Relaxed structures from a DFT study of B on Ge's site at the intrinsic stacking fault on (111) in Ge (Fd-3m)

They can include metastable forms, forms that only their symmetry keeps from distorting, and reference structures, such as a clean host or a free molecule. Many lattices were held, and may come from another functional. Learned potentials proposed many of the starting structures, and made any amorphous part.

A periodic cell with the fault and a point defect at one site (1 B and 191 Ge atoms), relaxed in r2SCAN:
192
Lattice="12.0491 -6.9566 0 0 13.9131 0 0 0 26.2725" pbc="T T T"
Ge 10.042 -3.48 2.446
Ge 0.001 0 2.443
Ge 4.016 0 2.445
Ge 8.034 0 2.441
Ge 2.008 3.477 2.446
Ge 10.043 3.479 2.446
Ge 4.017 6.956 2.441
Ge 8.035 6.956 2.446
Ge 2.008 10.436 2.446
Ge 6.032 -3.483 2.451
Ge 6.019 3.474 2.451
Ge 0.001 6.964 2.451
Ge 8.041 -4.642 3.284
Ge 2.008 -1.159 3.271
Ge 6.026 -1.16 3.266
Ge 10.042 -1.159 3.266
Ge 0.001 2.317 3.271
Ge 4.01 2.314 3.283
Ge 8.033 2.318 3.266
Ge 2.009 5.798 3.267
Ge 6.025 5.796 3.266
Ge 10.043 5.798 3.271
Ge 0.001 9.284 3.284
Ge 4.018 9.275 3.266
Ge 2.004 -1.157 5.732
Ge 6.026 -1.162 5.725
Ge 10.043 -1.159 5.726
Ge 0.001 2.313 5.732
Ge 4 2.309 5.75
Ge 8.032 2.318 5.725
Ge 2.008 5.798 5.726
Ge 6.025 5.795 5.726
Ge 10.046 5.799 5.733
Ge 4.019 9.275 5.726
Ge 8.051 -4.649 5.75
Ge 0.001 9.295 5.75
Ge 4.016 -2.318 6.547
Ge 8.036 -2.321 6.55
Ge 6.023 1.157 6.549
Ge 10.041 1.161 6.55
Ge 0.001 4.635 6.547
Ge 4.015 4.636 6.55
Ge 8.035 4.638 6.547
Ge 2.009 8.118 6.55
Ge 6.027 8.114 6.55
Ge 10.063 -5.81 6.592
Ge 1.989 1.147 6.591
Ge 0.001 11.618 6.592
Ge 4.012 -2.317 9.002
Ge 8.04 -2.323 9.005
Ge 6.02 1.154 9.004
Ge 10.04 1.165 9.005
Ge 0 4.631 9.002
Ge 4.011 4.635 9.005
Ge 8.038 4.64 9.002
Ge 2.009 8.122 9.005
Ge 6.03 8.111 9.005
Ge 10.095 -5.83 9.06
Ge 1.955 1.128 9.059
Ge 0 11.656 9.061
Ge 6.024 -3.479 9.82
Ge 10.045 -3.491 9.831
Ge 4.006 0.003 9.83
Ge 8.033 -0.002 9.826
Ge 2.006 3.467 9.83
Ge 6.025 3.477 9.819
Ge 10.049 3.485 9.83
Ge 0 6.955 9.82
Ge 4.016 6.956 9.827
Ge 8.044 6.958 9.83
Ge 2 10.443 9.831
Ge 0.001 0 10.129
Ge 10.077 -3.556 12.303
Ge 6.03 -3.483 12.292
B 0 -0.001 12.3
Ge 3.932 0.006 12.301
Ge 8.033 -0.002 12.3
Ge 1.972 3.401 12.302
Ge 6.019 3.474 12.292
Ge 10.089 3.548 12.302
Ge 0 6.963 12.292
Ge 4.016 6.956 12.301
Ge 8.117 6.963 12.302
Ge 1.959 10.505 12.303
Ge 10.291 -5.943 13.024
Ge 1.759 1.015 13.022
Ge -0.001 11.883 13.024
Ge 8.065 -2.351 13.111
Ge 4.016 -2.319 13.106
Ge 5.981 1.145 13.11
Ge 10.051 1.203 13.111
Ge 0 4.637 13.106
Ge 3.984 4.606 13.111
Ge 8.033 4.637 13.106
Ge 6.068 8.102 13.111
Ge 1.997 8.16 13.111
Ge 10.08 -5.82 15.518
Ge 1.969 1.137 15.516
Ge 0 11.639 15.518
Ge 4.018 -2.321 15.579
Ge 8.04 -2.327 15.584
Ge 6.014 1.156 15.583
Ge 10.042 1.17 15.584
Ge 0 4.639 15.579
Ge 4.008 4.63 15.584
Ge 8.031 4.637 15.579
Ge 2.006 8.126 15.584
Ge 6.035 8.111 15.584
Ge 6.026 -3.48 16.407
Ge 10.048 -3.504 16.386
Ge 0.001 0 16.445
Ge 3.99 0.005 16.385
Ge 8.032 -0.001 16.402
Ge 2 3.452 16.386
Ge 6.023 3.477 16.407
Ge 10.059 3.497 16.386
Ge -0.001 6.958 16.407
Ge 4.016 6.956 16.402
Ge 8.059 6.962 16.386
Ge 1.989 10.453 16.386
Ge 10.044 -3.488 18.849
Ge 4.007 0.003 18.848
Ge 2.006 3.469 18.849
Ge 10.048 3.486 18.849
Ge 8.043 6.959 18.849
Ge 2.001 10.442 18.849
Ge 6.025 -3.479 18.863
Ge 0.001 0 18.89
Ge 8.032 0 18.859
Ge 6.024 3.478 18.863
Ge 0 6.957 18.863
Ge 4.017 6.956 18.86
Ge 8.036 -4.639 19.683
Ge 2.01 -1.16 19.695
Ge 6.018 -1.156 19.677
Ge 10.04 -1.166 19.678
Ge 0 2.321 19.695
Ge 4.014 2.318 19.683
Ge 8.039 2.323 19.677
Ge 2.008 5.79 19.678
Ge 6.031 5.801 19.678
Ge 10.041 5.797 19.695
Ge 0 9.278 19.683
Ge 4.01 9.278 19.678
Ge 8.034 -4.638 22.144
Ge 6.023 -1.158 22.141
Ge 10.042 -1.162 22.141
Ge 4.016 2.319 22.144
Ge 8.035 2.321 22.141
Ge 2.008 5.794 22.141
Ge 6.028 5.798 22.141
Ge 0.001 9.276 22.144
Ge 4.015 9.277 22.141
Ge 2.012 -1.161 22.153
Ge 0.001 2.323 22.153
Ge 10.038 5.795 22.154
Ge 10.041 -5.797 22.973
Ge 4.02 -2.32 22.976
Ge 8.032 -2.319 22.967
Ge 2.009 1.16 22.973
Ge 6.026 1.16 22.966
Ge 10.042 1.158 22.967
Ge 0 4.641 22.976
Ge 4.018 4.638 22.967
Ge 8.031 4.636 22.976
Ge 2.008 8.115 22.967
Ge 6.024 8.117 22.967
Ge 0.001 11.594 22.973
Ge 10.041 -5.797 25.433
Ge 4.02 -2.321 25.437
Ge 8.033 -2.319 25.429
Ge 2.009 1.16 25.432
Ge 6.025 1.159 25.428
Ge 10.042 1.16 25.429
Ge 0.001 4.641 25.438
Ge 4.017 4.638 25.429
Ge 8.031 4.636 25.438
Ge 2.009 8.116 25.429
Ge 6.025 8.116 25.429
Ge 0.001 11.594 25.432
Ge 6.03 -3.481 26.261
Ge 10.041 -3.478 26.258
Ge 0.001 0 26.256
Ge 4.018 0 26.257
Ge 8.033 0 26.253
Ge 2.01 3.479 26.257
Ge 6.021 3.476 26.261
Ge 10.042 3.478 26.257
Ge 0.001 6.962 26.261
Ge 4.017 6.956 26.253
Ge 8.033 6.957 26.258
Ge 2.009 10.434 26.257

A periodic cell with the fault and a point defect at one site (1 B and 191 Ge atoms), relaxed in r2SCAN:
192
Lattice="12.0491 -6.9566 0 0 13.9131 0 0 0 26.2725" pbc="T T T"
Ge 0 0 2.445
Ge 8.033 0 2.446
Ge 4.016 6.956 2.446
Ge 8.034 6.955 2.45
Ge 6.036 -3.485 2.46
Ge 10.042 -3.478 2.45
Ge 4.015 -0.001 2.45
Ge 2.006 3.478 2.45
Ge 6.013 3.471 2.46
Ge 10.04 3.48 2.45
Ge 0 6.97 2.46
Ge 2.009 10.436 2.45
Ge 8.047 -4.646 3.296
Ge 2.007 -1.159 3.272
Ge 6.026 -1.161 3.272
Ge 10.042 -1.157 3.272
Ge 0 2.318 3.272
Ge 4.002 2.31 3.296
Ge 8.03 2.318 3.272
Ge 2.007 5.799 3.272
Ge 6.023 5.795 3.272
Ge 10.042 5.797 3.272
Ge 0 9.292 3.296
Ge 4.019 9.275 3.272
Ge 1.996 -1.153 5.73
Ge 6.024 -1.164 5.731
Ge 10.044 -1.157 5.731
Ge -0.001 2.305 5.73
Ge 8.028 2.321 5.731
Ge 2.004 5.799 5.731
Ge 6.024 5.793 5.731
Ge 10.052 5.804 5.73
Ge 4.02 9.277 5.731
Ge 8.064 -4.656 5.765
Ge 3.984 2.3 5.765
Ge 0 9.312 5.765
Ge 4.008 -2.314 6.548
Ge 8.037 -2.324 6.55
Ge 6.018 1.158 6.55
Ge 10.042 1.166 6.55
Ge 0 4.629 6.548
Ge 4.011 4.633 6.55
Ge 8.04 4.642 6.548
Ge 2.006 8.122 6.55
Ge 6.031 8.114 6.549
Ge 10.074 -5.817 6.62
Ge 1.974 1.14 6.621
Ge -0.001 11.633 6.621
Ge 4.014 -2.318 9.004
Ge 8.066 -2.347 9.004
Ge 5.983 1.144 9.004
Ge 10.048 1.203 9.004
Ge 0 4.636 9.004
Ge 3.982 4.609 9.004
Ge 8.034 4.639 9.004
Ge 6.066 8.101 9.004
Ge 2 8.159 9.004
Ge 10.289 -5.94 9.093
Ge 1.759 1.015 9.094
Ge 0 11.882 9.094
Ge 10.076 -3.554 9.807
Ge 6.03 -3.482 9.812
B -0.001 0.001 9.816
Ge 3.932 0.007 9.807
Ge 8.033 0 9.814
Ge 1.972 3.401 9.807
Ge 6.018 3.475 9.812
Ge 10.089 3.548 9.807
Ge 0 6.964 9.812
Ge 4.016 6.956 9.814
Ge 8.117 6.964 9.807
Ge 1.96 10.504 9.807
Ge 0 -0.001 11.991
Ge 6.024 -3.478 12.285
Ge 10.044 -3.488 12.279
Ge 4.007 0.002 12.279
Ge 8.033 0 12.288
Ge 2.006 3.468 12.279
Ge 6.026 3.479 12.286
Ge 10.049 3.486 12.279
Ge 0 6.955 12.285
Ge 4.017 6.956 12.288
Ge 8.043 6.959 12.278
Ge 2.001 10.442 12.279
Ge 10.093 -5.827 13.056
Ge 4.013 -2.317 13.11
Ge 8.037 -2.323 13.11
Ge 1.957 1.129 13.056
Ge 6.019 1.157 13.11
Ge 10.043 1.165 13.11
Ge 0 4.633 13.11
Ge 4.012 4.633 13.11
Ge 8.037 4.64 13.11
Ge 2.007 8.121 13.11
Ge 6.031 8.114 13.11
Ge 0.001 11.653 13.057
Ge 10.062 -5.809 15.543
Ge 1.989 1.147 15.543
Ge 0.001 11.617 15.543
Ge 4.018 -2.32 15.582
Ge 8.037 -2.321 15.584
Ge 6.022 1.158 15.584
Ge 10.042 1.163 15.584
Ge 0.001 4.639 15.582
Ge 4.014 4.635 15.584
Ge 8.032 4.637 15.582
Ge 2.009 8.119 15.584
Ge 6.029 8.114 15.583
Ge 6.027 -3.479 16.411
Ge 10.045 -3.492 16.396
Ge 0.001 0 16.417
Ge 4.004 0.003 16.396
Ge 8.034 0 16.411
Ge 2.005 3.465 16.396
Ge 6.025 3.478 16.411
Ge 10.051 3.488 16.396
Ge 0.001 6.957 16.411
Ge 4.017 6.956 16.411
Ge 8.047 6.96 16.396
Ge 2 10.444 16.397
Ge 6.025 -3.478 18.867
Ge 10.043 -3.485 18.858
Ge 0.001 0 18.873
Ge 4.012 0.003 18.858
Ge 8.034 0 18.868
Ge 2.009 3.472 18.857
Ge 6.026 3.478 18.867
Ge 10.047 3.482 18.858
Ge 0.001 6.956 18.867
Ge 4.018 6.956 18.868
Ge 8.04 6.959 18.857
Ge 2.004 10.438 18.858
Ge 8.034 -4.638 19.689
Ge 2.01 -1.16 19.693
Ge 6.021 -1.157 19.686
Ge 10.042 -1.165 19.686
Ge 0.001 2.319 19.692
Ge 4.017 2.318 19.689
Ge 8.038 2.321 19.686
Ge 2.009 5.792 19.686
Ge 6.03 5.799 19.686
Ge 10.042 5.797 19.692
Ge 0.001 9.276 19.689
Ge 4.013 9.278 19.686
Ge 8.034 -4.638 22.149
Ge 6.023 -1.159 22.148
Ge 10.042 -1.162 22.148
Ge 4.017 2.318 22.15
Ge 8.036 2.32 22.148
Ge 2.009 5.795 22.148
Ge 6.028 5.798 22.148
Ge 0.001 9.276 22.15
Ge 4.015 9.277 22.148
Ge 2.011 -1.16 22.154
Ge 0.001 2.32 22.154
Ge 10.04 5.796 22.153
Ge 10.042 -5.797 22.976
Ge 4.019 -2.32 22.981
Ge 8.032 -2.319 22.973
Ge 2.01 1.16 22.976
Ge 6.026 1.16 22.973
Ge 10.042 1.158 22.973
Ge 0.001 4.639 22.981
Ge 4.019 4.638 22.973
Ge 8.032 4.637 22.981
Ge 2.009 8.115 22.973
Ge 6.025 8.117 22.973
Ge 0.001 11.594 22.976
Ge 10.041 -5.797 25.436
Ge 4.02 -2.321 25.443
Ge 8.033 -2.319 25.434
Ge 2.009 1.159 25.436
Ge 6.025 1.159 25.434
Ge 10.041 1.16 25.434
Ge 0 4.642 25.443
Ge 4.017 4.637 25.434
Ge 8.03 4.636 25.443
Ge 2.009 8.116 25.434
Ge 6.025 8.116 25.434
Ge 0 11.594 25.436
Ge 6.031 -3.482 26.269
Ge 10.04 -3.478 26.262
Ge 0 0 26.259
Ge 4.017 0.001 26.262
Ge 8.033 0 26.259
Ge 2.01 3.478 26.262
Ge 6.019 3.475 26.269
Ge 10.042 3.477 26.262
Ge 0 6.963 26.269
Ge 4.017 6.956 26.259
Ge 8.032 6.957 26.262
Ge 2.008 10.434 26.262

A periodic cell with the fault and a point defect at one site (1 B and 191 Ge atoms), relaxed in r2SCAN:
192
Lattice="12.0491 -6.9566 0 0 13.9131 0 0 0 26.2725" pbc="T T T"
Ge 10.051 -3.484 0.007
Ge 6.017 3.473 0.007
Ge 2.009 10.445 0.007
Ge 6.027 -3.477 2.448
Ge 8.033 -0.002 2.448
Ge 10.039 3.479 2.448
Ge 0.002 6.958 2.448
Ge 4.015 6.958 2.448
Ge 8.033 6.954 2.448
Ge 10.059 -3.488 2.473
Ge 0.005 0.003 2.454
Ge 4.012 0.003 2.454
Ge 2.008 3.473 2.454
Ge 6.007 3.468 2.473
Ge 2.008 10.455 2.473
Ge 8.035 -4.639 3.272
Ge 6.022 -1.158 3.271
Ge 10.043 -1.16 3.272
Ge 2.008 -1.135 3.315
Ge 0.021 2.307 3.315
Ge 3.995 2.307 3.314
Ge 8.031 2.317 3.272
Ge 2.008 5.795 3.271
Ge 6.022 5.796 3.272
Ge 10.043 5.798 3.271
Ge 0 9.278 3.272
Ge 4.017 9.278 3.272
Ge 8.036 -4.639 5.73
Ge 6.014 -1.153 5.729
Ge 10.043 -1.161 5.73
Ge 8.028 2.317 5.73
Ge 2.007 5.786 5.729
Ge 6.021 5.795 5.73
Ge 10.05 5.803 5.73
Ge 0 9.28 5.73
Ge 4.016 9.28 5.73
Ge 2.007 -1.095 5.787
Ge 0.054 2.288 5.786
Ge 3.96 2.288 5.786
Ge 8.026 -2.315 6.539
Ge 10.04 1.16 6.546
Ge 8.038 4.641 6.539
Ge 2.008 8.109 6.539
Ge 6.024 8.116 6.546
Ge 10.051 -5.788 6.551
Ge 12.046 -2.332 6.55
Ge 6.013 1.169 6.55
Ge 4.018 4.624 6.55
Ge 0.013 11.599 6.551
Ge 4.002 11.599 6.551
Ge 2.007 1.16 6.847
Ge 10.124 -5.808 9.003
Ge 8.027 -2.315 8.994
Ge 3.983 -2.24 9.003
Ge 5.94 1.149 9.003
B 2.007 1.16 8.995
Ge 10.04 1.16 9.002
Ge 0.05 4.572 9.003
Ge 3.964 4.572 9.003
Ge 8.037 4.641 8.994
Ge 2.007 8.111 8.994
Ge 6.024 8.116 9.002
Ge 0.031 11.673 9.003
Ge 0.247 0.143 9.717
Ge 3.767 0.144 9.717
Ge 2.007 3.193 9.717
Ge 10.043 -3.48 9.798
Ge 5.993 -3.448 9.808
Ge 7.99 0.012 9.808
Ge 6.02 3.477 9.798
Ge 10.071 3.509 9.808
Ge 0.01 6.916 9.808
Ge 4.005 6.916 9.808
Ge 8.073 6.968 9.808
Ge 2.007 10.439 9.798
Ge 0.039 0.023 12.214
Ge 3.976 0.023 12.214
Ge 2.008 3.433 12.213
Ge 6.017 -3.471 12.281
Ge 10.04 -3.478 12.273
Ge 8.023 0.003 12.28
Ge 6.025 3.479 12.273
Ge 10.048 3.485 12.281
Ge 0.002 6.947 12.281
Ge 4.014 6.948 12.281
Ge 8.041 6.96 12.281
Ge 2.008 10.434 12.273
Ge 10.066 -5.804 13.086
Ge 4.009 -2.292 13.086
Ge 8.032 -2.318 13.108
Ge 2.007 1.16 13.147
Ge 5.998 1.153 13.086
Ge 10.04 1.16 13.105
Ge 0.019 4.619 13.086
Ge 3.997 4.619 13.086
Ge 8.033 4.638 13.108
Ge 2.008 8.116 13.108
Ge 6.024 8.117 13.105
Ge 0.006 11.62 13.086
Ge 10.051 -5.8 15.567
Ge 4.015 -2.309 15.567
Ge 8.035 -2.32 15.581
Ge 2.008 1.16 15.609
Ge 6.015 1.156 15.567
Ge 10.041 1.159 15.58
Ge 0.008 4.631 15.567
Ge 4.009 4.632 15.567
Ge 8.032 4.637 15.582
Ge 2.009 8.118 15.582
Ge 6.025 8.116 15.581
Ge 0.002 11.604 15.567
Ge 6.021 -3.474 16.404
Ge 10.046 -3.481 16.401
Ge -0.001 -0.001 16.421
Ge 4.018 0 16.421
Ge 8.028 0.002 16.404
Ge 2.009 3.48 16.421
Ge 6.02 3.476 16.401
Ge 10.046 3.482 16.404
Ge 0.001 6.951 16.404
Ge 4.016 6.951 16.404
Ge 8.038 6.959 16.404
Ge 2.009 10.441 16.401
Ge 6.024 -3.477 18.864
Ge 10.044 -3.48 18.861
Ge 4.021 -0.002 18.876
Ge 8.032 0.001 18.864
Ge 2.009 3.482 18.876
Ge 6.024 3.477 18.861
Ge 10.044 3.479 18.864
Ge 0.002 6.955 18.864
Ge 4.017 6.955 18.864
Ge 8.036 6.957 18.864
Ge 12.047 6.955 18.876
Ge 2.009 10.437 18.861
Ge 8.034 -4.637 19.688
Ge 2.009 -1.16 19.695
Ge 6.028 -1.161 19.698
Ge 10.041 -1.16 19.687
Ge 0.001 2.319 19.694
Ge 4.018 2.319 19.694
Ge 8.033 2.32 19.687
Ge 2.009 5.8 19.698
Ge 6.026 5.796 19.687
Ge 10.039 5.795 19.698
Ge 0.002 9.275 19.688
Ge 4.016 9.275 19.688
Ge 8.035 -4.638 22.15
Ge 10.043 -1.16 22.15
Ge 8.033 2.319 22.15
Ge 6.025 5.796 22.15
Ge 0.002 9.276 22.15
Ge 2.01 -1.16 22.154
Ge 6.03 -1.162 22.16
Ge 0.001 2.319 22.154
Ge 4.018 2.319 22.154
Ge 2.01 5.801 22.159
Ge 10.039 5.795 22.159
Ge 4.017 9.276 22.15
Ge 10.042 -5.797 22.98
Ge 4.018 -2.319 22.98
Ge 8.039 -2.322 22.983
Ge 2.01 1.159 22.978
Ge 6.026 1.159 22.98
Ge 10.042 1.159 22.974
Ge 0.001 4.638 22.98
Ge 4.018 4.638 22.98
Ge 8.029 4.635 22.983
Ge 2.01 8.122 22.983
Ge 6.026 8.116 22.974
Ge 0.001 11.594 22.98
Ge 10.043 -5.798 25.441
Ge 4.017 -2.318 25.441
Ge 8.042 -2.323 25.446
Ge 2.009 1.159 25.437
Ge 6.024 1.159 25.441
Ge 10.042 1.159 25.434
Ge 0.002 4.637 25.441
Ge 4.016 4.637 25.441
Ge 8.026 4.633 25.445
Ge 2.009 8.125 25.446
Ge 6.026 8.116 25.434
Ge 0.001 11.595 25.441
Ge 6.027 -3.479 26.261
Ge 0.003 0.001 26.266
Ge 4.016 0.001 26.266
Ge 8.035 -0.001 26.261
Ge 2.009 3.476 26.266
Ge 10.04 3.478 26.261
Ge 0.001 6.958 26.261
Ge 4.017 6.958 26.261
Ge 8.033 6.955 26.261

A periodic cell with the fault and a point defect at one site (1 B and 191 Ge atoms), relaxed in r2SCAN:
192
Lattice="12.0491 -6.9566 0 0 13.9131 0 0 0 26.2725" pbc="T T T"
Ge 0 0.001 0.286
Ge 6.02 -3.475 2.442
Ge 10.092 -3.544 2.448
B 0.001 0.001 2.437
Ge 3.934 -0.01 2.449
Ge 8.033 0.001 2.444
Ge 1.958 3.412 2.449
Ge 6.03 3.481 2.443
Ge 10.074 3.557 2.448
Ge 8.116 6.946 2.448
Ge 0 6.952 2.443
Ge 4.017 6.957 2.444
Ge 1.977 10.512 2.448
Ge 8.037 -4.64 3.243
Ge 10.05 -1.2 3.248
Ge 5.985 -1.146 3.248
Ge 1.762 -1.017 3.155
Ge 0 2.035 3.155
Ge 4.013 2.317 3.243
Ge 8.065 2.348 3.248
Ge 2 5.756 3.248
Ge 6.065 5.811 3.248
Ge 10.288 5.941 3.155
Ge 0.001 9.281 3.244
Ge 3.985 9.304 3.248
Ge 1.975 -1.139 5.632
Ge 0 2.281 5.632
Ge 10.075 5.818 5.632
Ge 8.041 -4.642 5.703
Ge 6.019 -1.157 5.705
Ge 10.043 -1.164 5.705
Ge 4.009 2.315 5.703
Ge 8.037 2.325 5.705
Ge 2.006 5.792 5.705
Ge 6.031 5.799 5.705
Ge 0 9.286 5.704
Ge 4.013 9.281 5.705
Ge 10.053 -5.803 6.523
Ge 3.985 -2.3 6.489
Ge 8.03 -2.321 6.522
Ge 1.996 1.154 6.523
Ge 6.024 1.165 6.522
Ge 10.045 1.159 6.522
Ge 0 4.602 6.489
Ge 4.02 4.636 6.522
Ge 8.065 4.657 6.489
Ge 2.004 8.115 6.523
Ge 6.026 8.121 6.522
Ge 0 11.609 6.523
Ge 10.042 -5.797 8.978
Ge 4.002 -2.309 8.957
Ge 8.031 -2.318 8.979
Ge 2.007 1.16 8.978
Ge 6.025 1.163 8.979
Ge 10.042 1.159 8.979
Ge 0 4.622 8.956
Ge 4.018 4.639 8.979
Ge 8.047 4.647 8.956
Ge 2.007 8.116 8.979
Ge 6.024 8.119 8.979
Ge 0 11.597 8.978
Ge 6.013 -3.47 9.796
Ge 10.04 -3.479 9.807
Ge 0 0.001 9.811
Ge 4.015 0.003 9.807
Ge 8.033 0.001 9.808
Ge 2.009 3.477 9.807
Ge 6.036 3.486 9.796
Ge 10.043 3.48 9.807
Ge 0 6.944 9.796
Ge 4.016 6.958 9.808
Ge 8.034 6.959 9.807
Ge 2.006 10.437 9.807
Ge 6.02 -3.474 12.276
Ge 10.041 -3.477 12.283
Ge 0 0.001 12.286
Ge 4.016 0 12.283
Ge 8.032 0.001 12.284
Ge 2.007 3.48 12.283
Ge 6.029 3.482 12.276
Ge 10.04 3.48 12.283
Ge 0 6.952 12.276
Ge 4.016 6.958 12.284
Ge 8.032 6.957 12.283
Ge 2.009 10.436 12.283
Ge 10.04 -5.796 13.118
Ge 4.016 -2.317 13.122
Ge 8.03 -2.319 13.115
Ge 2.008 1.161 13.118
Ge 6.024 1.163 13.115
Ge 10.043 1.159 13.115
Ge 0 4.638 13.122
Ge 4.018 4.638 13.115
Ge 8.033 4.639 13.122
Ge 2.005 8.116 13.115
Ge 6.024 8.12 13.115
Ge 0 11.595 13.118
Ge 10.04 -5.796 15.594
Ge 4.018 -2.319 15.599
Ge 8.032 -2.319 15.592
Ge 2.008 1.161 15.594
Ge 6.023 1.161 15.592
Ge 10.041 1.161 15.592
Ge 0 4.641 15.599
Ge 4.016 4.638 15.592
Ge 8.031 4.638 15.599
Ge 2.007 8.117 15.592
Ge 6.025 8.118 15.592
Ge 0 11.595 15.594
Ge 6.028 -3.479 16.429
Ge 10.04 -3.478 16.425
Ge 0 0.001 16.423
Ge 4.016 0.002 16.425
Ge 8.032 0.001 16.42
Ge 2.008 3.479 16.425
Ge 6.021 3.478 16.429
Ge 10.041 3.479 16.425
Ge 0 6.961 16.429
Ge 4.016 6.958 16.421
Ge 8.033 6.958 16.425
Ge 2.007 10.436 16.425
Ge 6.031 -3.481 18.889
Ge 10.042 -3.478 18.884
Ge 0 0.001 18.881
Ge 4.015 0 18.884
Ge 8.032 0.001 18.879
Ge 2.007 3.478 18.884
Ge 6.017 3.475 18.889
Ge 10.041 3.481 18.884
Ge 0 6.966 18.889
Ge 4.016 6.958 18.879
Ge 8.034 6.957 18.884
Ge 2.008 10.437 18.884
Ge 8.041 -4.642 19.721
Ge 2.006 -1.157 19.709
Ge 6.025 -1.159 19.705
Ge 10.041 -1.157 19.705
Ge 0 2.318 19.709
Ge 4.007 2.315 19.722
Ge 8.031 2.32 19.705
Ge 2.008 5.799 19.705
Ge 6.024 5.797 19.705
Ge 10.042 5.799 19.709
Ge 0 9.286 19.722
Ge 4.017 9.276 19.705
Ge 8.05 -4.647 22.188
Ge 2.004 -1.156 22.171
Ge 6.025 -1.161 22.164
Ge 10.043 -1.157 22.164
Ge 0 2.315 22.171
Ge 3.999 2.309 22.188
Ge 8.031 2.321 22.164
Ge 2.006 5.799 22.164
Ge 6.024 5.796 22.164
Ge 10.045 5.801 22.171
Ge 0 9.297 22.188
Ge 4.018 9.277 22.164
Ge 10.062 -5.808 23.03
Ge 4.014 -2.317 22.988
Ge 8.035 -2.319 22.988
Ge 1.987 1.148 23.03
Ge 6.023 1.159 22.988
Ge 10.041 1.163 22.988
Ge 0 4.636 22.988
Ge 4.014 4.637 22.988
Ge 8.035 4.64 22.988
Ge 2.008 8.119 22.988
Ge 6.026 8.115 22.988
Ge 0 11.62 23.03
Ge 4.007 -2.313 25.446
Ge 8.035 -2.32 25.445
Ge 6.022 1.159 25.445
Ge 10.042 1.164 25.445
Ge 0 4.628 25.447
Ge 4.014 4.635 25.445
Ge 8.042 4.644 25.446
Ge 2.008 8.12 25.445
Ge 6.028 8.115 25.445
Ge 10.095 -5.827 25.501
Ge 1.955 1.129 25.501
Ge 0.001 11.657 25.502
Ge 6.019 -3.475 26.257
Ge 10.038 -3.491 26.266
Ge 4.007 0.01 26.266
Ge 8.033 0.001 26.26
Ge 2.011 3.466 26.266
Ge 6.031 3.482 26.257
Ge 10.055 3.483 26.266
Ge 0 6.951 26.258
Ge 4.016 6.957 26.26
Ge 8.043 6.966 26.266
Ge 1.995 10.44 26.266
